Relaxed point defects in Hf3C2Sb (P63/mmc)

Each is one defect in a periodic cell, named by the atoms that it adds and removes. Nearby atoms may have rearranged, and its site needn't be the most stable one. Unless it was free, the lattice is the bulk crystal's, which may come from another functional.

One interstitial He atom (C12HeHf18Sb6), relaxed in r2SCAN with the lattice free:
37
Lattice="-5.0675 -2.9257 0 5.0675 -2.9257 0 0.0001 -0.0001 19.2374" pbc="T T T"
C -3.376 -1.977 1.29
C 0.002 -1.977 1.301
C 3.381 -1.977 1.301
Hf 0.025 -3.941 2.433
Hf -1.71 -1.015 2.433
Hf 1.691 -0.976 2.433
Sb -1.531 -3.042 4.693
Sb 1.691 -2.773 4.693
Sb -0.153 -0.117 4.693
He -3.376 -1.977 5.91
Hf -0.035 -3.906 7.149
Hf -1.65 -0.981 7.149
Hf 1.691 -1.045 7.149
C -3.376 -1.977 8.258
C 0.002 -1.977 8.263
C 3.381 -1.977 8.263
Hf 1.691 -2.968 9.636
Hf -1.7 -2.945 9.636
Hf 0.016 -0.019 9.636
C 0.001 -3.927 11.001
C -1.686 -1.002 11.001
C 1.691 -1.003 11.001
Hf -3.376 -1.977 12.132
Hf 0.002 -1.977 12.128
Hf 3.381 -1.977 12.128
Sb -1.687 -2.953 14.402
Sb 1.691 -2.953 14.402
Sb 0.002 -0.027 14.402
Hf -3.376 -1.977 16.669
Hf 0.002 -1.977 16.665
Hf 3.381 -1.977 16.665
C 0.005 -3.93 17.805
C -1.69 -1.004 17.805
C 1.691 -0.999 17.805
Hf -1.682 -2.956 19.166
Hf 1.691 -2.947 19.166
Hf -0.003 -0.03 19.166
